Relaxed structures: R-3m PtCoO2(01-12) on P63/mmc Ti2AlC(0001)

6 cells of PtCoO2(01-12) on 13 of Ti2AlC(0001), with [4-3-11] along [5-4-10]; the film is strained by +4.2% and −3.2% in the plane and −0.2% along its normal. The learned potential PET-MAD placed the film on the substrate, for up to three pairs of terminations. DFT then relaxed up to 6 Å on each side of the interface, with the rest of the substrate held and the rest of the film rigid, and the same atoms of each slab alone.

The interface (26 Al, 26 C, 30 Co, 60 O, 30 Pt and 52 Ti atoms), relaxed in r2SCAN+rVV10:
224
Lattice="-1.526 7.9293 0 -12.208 -5.2862 0 0 0 38.4" pbc="T T F"
Al -12.202 -3.526 7.523
Al -9.15 -3.526 7.523
Al -10.676 -0.883 7.523
Al -7.624 -0.883 7.523
Al -4.572 -0.883 7.523
Al -12.202 1.76 7.523
Al -9.15 1.76 7.523
Al -6.098 1.76 7.523
Al -3.046 1.76 7.523
Al -7.624 4.403 7.523
Al -4.572 4.403 7.523
Al -1.52 4.403 7.523
Al -3.046 7.046 7.523
Ti -10.681 -4.406 9.756
Ti -12.207 -1.762 9.756
Ti -9.155 -1.762 9.756
Ti -6.103 -1.762 9.756
Ti -10.681 0.881 9.756
Ti -7.629 0.881 9.756
Ti -4.577 0.881 9.756
Ti -1.525 0.881 9.756
Ti -9.155 3.524 9.756
Ti -6.103 3.524 9.756
Ti -3.051 3.524 9.756
Ti -4.577 6.167 9.756
Ti -1.525 6.167 9.756
C -10.681 -2.644 10.919
C -7.629 -2.644 10.919
C -12.207 -0.001 10.919
C -9.155 -0.001 10.919
C -6.103 -0.001 10.919
C -3.051 -0.001 10.919
C -10.681 2.642 10.919
C -7.629 2.642 10.919
C -4.577 2.642 10.919
C -1.525 2.642 10.919
C -6.103 5.286 10.919
C -3.051 5.285 10.919
C -1.525 7.929 10.919
Ti -12.207 -3.525 12.065
Ti -9.155 -3.525 12.065
Ti -10.681 -0.881 12.065
Ti -7.629 -0.881 12.065
Ti -4.577 -0.882 12.065
Ti -12.207 1.762 12.065
Ti -9.155 1.762 12.065
Ti -6.103 1.762 12.065
Ti -3.051 1.762 12.065
Ti -7.629 4.405 12.065
Ti -4.577 4.405 12.065
Ti -1.525 4.405 12.065
Ti -3.051 7.048 12.065
Al -10.682 -4.405 14.314
Al -12.208 -1.762 14.314
Al -9.156 -1.762 14.314
Al -6.104 -1.762 14.314
Al -10.682 0.881 14.314
Al -7.63 0.881 14.314
Al -4.578 0.881 14.314
Al -1.526 0.881 14.314
Al -9.156 3.524 14.314
Al -6.104 3.524 14.314
Al -3.052 3.524 14.314
Al -4.578 6.167 14.314
Al -1.526 6.167 14.314
Ti -12.207 -3.548 16.527
Ti -10.667 -0.901 16.543
Ti -3.08 1.761 16.541
Ti -1.547 4.406 16.541
Ti -9.143 -3.536 16.584
Ti -7.627 -0.879 16.607
Ti -4.59 -0.89 16.578
Ti -12.203 1.759 16.558
Ti -9.139 1.753 16.59
Ti -6.113 1.781 16.617
Ti -7.622 4.4 16.611
Ti -4.587 4.415 16.604
Ti -3.067 7.031 16.561
C -10.673 -2.678 17.701
C -12.226 -0.011 17.696
C -9.136 -0.031 17.741
C -6.103 0.028 17.746
C -3.071 0.001 17.694
C -1.542 2.634 17.657
C -4.571 2.658 17.733
C -3.055 5.277 17.722
C -1.534 7.906 17.699
C -7.633 -2.64 17.774
C -10.693 2.632 17.762
C -7.616 2.641 17.765
C -6.109 5.296 17.758
Ti -12.203 -1.796 18.778
Ti -10.679 0.816 18.823
Ti -1.528 0.897 18.807
Ti -1.543 6.159 18.849
Ti -10.749 -4.409 18.877
Ti -9.219 -1.784 18.921
Ti -6.108 -1.732 18.889
Ti -4.565 0.884 18.873
Ti -9.155 3.497 18.887
Ti -3.022 3.489 18.864
Ti -4.558 6.204 18.918
Ti -7.651 0.882 18.964
Ti -6.065 3.548 18.967
O -4.359 -0.573 20.346
O -2.588 1.726 20.341
O -0.802 3.965 20.49
O -7.698 5.166 20.551
O -11.212 0.887 20.652
O -9.454 3.047 20.708
Co -11.178 -0.949 21.008
Co -2.543 -0.125 20.954
Co -0.746 2.117 20.963
Co -5.87 5.552 20.99
Pt -9.558 -3.788 21.141
Pt -7.782 -1.639 21.144
Pt -6.004 0.506 21.107
Co -9.407 1.227 21.061
Pt -12.869 1.94 21.12
Pt -4.253 2.729 21.075
Co -7.641 3.364 21.053
Pt -2.469 4.993 21.085
O -11.212 -2.741 21.581
O -9.418 -0.567 21.613
O -0.797 0.335 21.564
O -7.628 1.583 21.619
O -5.872 3.783 21.586
O -4.11 6.029 21.562
O -2.985 0.229 22.929
O -1.205 2.438 22.928
O -4.758 -1.981 22.96
O -11.626 -0.646 22.961
O -9.836 1.551 23.003
O -8.054 3.747 23.002
Co -11.61 -2.454 23.431
Co -1.184 0.631 23.421
Co -4.487 6.352 23.43
Pt -8.141 -3.124 23.508
Pt -6.358 -0.931 23.5
Co -9.822 -0.26 23.454
Pt -13.242 0.396 23.485
Pt -4.584 1.269 23.483
Co -8.034 1.934 23.466
Pt -11.453 2.606 23.504
Pt -2.813 3.473 23.476
Co -6.258 4.14 23.453
O -11.582 -4.268 23.959
O -9.797 -2.072 23.967
O -8.008 0.123 23.976
O -6.225 2.328 23.973
O -4.451 4.537 23.963
O -2.678 6.745 23.956
O -11.981 -2.156 25.271
O -3.331 -1.274 25.267
O -10.199 0.046 25.281
O -1.552 0.928 25.265
O -8.416 2.249 25.283
O -6.635 4.453 25.275
Co -11.954 -3.965 25.792
Pt -6.741 -2.422 25.791
Co -10.173 -1.762 25.792
Pt -4.961 -0.219 25.791
Co -8.393 0.44 25.792
Pt -11.828 1.102 25.791
Pt -3.18 1.983 25.791
Co -6.613 2.643 25.792
Pt -10.047 3.305 25.791
Pt -1.4 4.186 25.791
Co -4.832 4.846 25.792
Co -3.052 7.048 25.792
O -10.157 -3.567 26.306
O -8.376 -1.365 26.306
O -6.596 0.838 26.306
O -13.463 2.159 26.306
O -4.816 3.04 26.306
O -3.035 5.243 26.306
O -12.346 -3.648 27.603
O -10.566 -1.446 27.603
O -1.918 -0.565 27.603
O -8.785 0.757 27.603
O -7.005 2.96 27.603
O -5.225 5.162 27.603
Co -10.553 -3.251 28.134
Pt -5.339 -1.713 28.085
Co -8.772 -1.048 28.134
Pt -12.206 -0.391 28.085
Pt -3.559 0.49 28.085
Co -6.992 1.155 28.134
Pt -10.426 1.811 28.085
Pt -1.778 2.692 28.085
Co -5.212 3.357 28.134
Pt -8.645 4.014 28.085
Co -3.431 5.56 28.134
Co -1.651 7.763 28.134
O -8.756 -2.856 28.624
O -6.975 -0.653 28.624
O -5.195 1.549 28.624
O -12.062 2.871 28.624
O -3.415 3.752 28.624
O -1.634 5.955 28.624
O -10.927 -2.952 29.985
O -9.146 -0.749 29.985
O -0.499 0.132 29.985
O -7.366 1.453 29.985
O -5.586 3.656 29.985
O -3.806 5.858 29.985
Co -9.052 -2.607 30.428
Pt -12.598 -1.884 30.38
Pt -3.951 -1.003 30.38
Co -7.272 -0.405 30.428
Pt -10.818 0.319 30.38
Pt -2.17 1.2 30.38
Co -5.492 1.798 30.428
Pt -9.037 2.521 30.38
Co -12.358 3.119 30.428
Co -3.711 4 30.428
Pt -7.257 4.724 30.38
Co -1.931 6.203 30.428
O -7.31 -2.172 30.928
O -5.53 0.03 30.928
O -12.397 1.352 30.928
O -3.75 2.233 30.928
O -10.617 3.554 30.928
O -1.969 4.436 30.928

The strained slab of R-3m PtCoO2(01-12) alone (30 Co, 60 O and 30 Pt atoms), relaxed in r2SCAN+rVV10:
120
Lattice="-1.526 7.9293 0 -12.208 -5.2862 0 0 0 24" pbc="T T F"
O -6.211 -2.682 6.842
O -4.43 -0.479 6.841
O -11.297 0.842 6.841
O -2.65 1.724 6.841
O -9.517 3.045 6.842
O -0.87 3.926 6.841
Co -11.341 -0.919 7.35
Co -2.693 -0.038 7.35
Co -9.56 1.283 7.35
Co -0.913 2.164 7.35
Co -7.78 3.486 7.35
Co -6 5.689 7.35
Pt -9.567 -3.838 7.39
Pt -7.787 -1.636 7.39
Pt -6.007 0.567 7.39
Pt -12.874 1.888 7.39
Pt -4.226 2.77 7.39
Pt -2.446 4.972 7.39
O -11.249 -2.773 7.808
O -9.469 -0.57 7.808
O -0.822 0.311 7.808
O -7.689 1.632 7.808
O -5.908 3.835 7.808
O -4.128 6.037 7.808
O -4.769 -1.993 9.164
O -11.636 -0.671 9.164
O -2.989 0.21 9.164
O -9.856 1.531 9.164
O -1.209 2.412 9.164
O -8.076 3.734 9.164
Co -11.608 -2.483 9.645
Co -9.828 -0.281 9.645
Co -1.181 0.6 9.645
Co -8.047 1.922 9.645
Co -6.267 4.125 9.645
Co -4.487 6.327 9.645
Pt -8.17 -3.139 9.686
Pt -6.39 -0.937 9.686
Pt -13.257 0.385 9.686
Pt -4.609 1.266 9.686
Pt -11.476 2.587 9.686
Pt -2.829 3.468 9.686
O -11.582 -4.291 10.178
O -9.802 -2.089 10.178
O -8.021 0.114 10.178
O -6.241 2.317 10.178
O -4.46 4.519 10.178
O -2.68 6.722 10.178
O -11.995 -2.17 11.486
O -3.347 -1.289 11.486
O -10.214 0.033 11.486
O -1.567 0.914 11.486
O -8.434 2.236 11.486
O -6.654 4.438 11.486
Co -11.971 -3.978 12
Pt -6.758 -2.435 11.999
Co -10.191 -1.776 12
Pt -4.978 -0.233 11.999
Co -8.411 0.427 12
Pt -11.845 1.089 11.999
Pt -3.198 1.97 11.999
Co -6.63 2.629 12
Pt -10.065 3.291 11.999
Pt -1.417 4.172 11.999
Co -4.85 4.832 12
Co -3.07 7.035 12
O -10.174 -3.581 12.514
O -8.394 -1.378 12.514
O -6.613 0.824 12.514
O -13.48 2.146 12.514
O -4.833 3.027 12.514
O -3.053 5.229 12.514
O -12.364 -3.662 13.812
O -10.583 -1.459 13.812
O -1.936 -0.578 13.812
O -8.803 0.743 13.812
O -7.022 2.946 13.812
O -5.242 5.149 13.812
Co -10.57 -3.264 14.342
Pt -5.356 -1.726 14.294
Co -8.79 -1.061 14.342
Pt -12.223 -0.405 14.294
Pt -3.576 0.476 14.294
Co -7.01 1.141 14.342
Pt -10.443 1.798 14.294
Pt -1.796 2.679 14.294
Co -5.229 3.344 14.342
Pt -8.663 4 14.294
Co -3.449 5.546 14.342
Co -1.669 7.749 14.342
O -8.773 -2.869 14.832
O -6.993 -0.667 14.832
O -5.213 1.536 14.832
O -12.079 2.857 14.832
O -3.432 3.738 14.832
O -1.652 5.941 14.832
O -10.944 -2.966 16.193
O -9.164 -0.763 16.193
O -0.517 0.118 16.193
O -7.384 1.44 16.193
O -5.603 3.642 16.193
O -3.823 5.845 16.193
Co -9.07 -2.621 16.636
Pt -12.616 -1.897 16.588
Pt -3.968 -1.016 16.588
Co -7.289 -0.418 16.636
Pt -10.835 0.305 16.588
Pt -2.188 1.186 16.588
Co -5.509 1.784 16.636
Pt -9.055 2.508 16.588
Co -12.376 3.106 16.636
Co -3.729 3.987 16.636
Pt -7.275 4.71 16.588
Co -1.948 6.189 16.636
O -7.328 -2.186 17.136
O -5.547 0.017 17.136
O -12.414 1.338 17.136
O -3.767 2.219 17.136
O -10.634 3.541 17.136
O -1.987 4.422 17.136
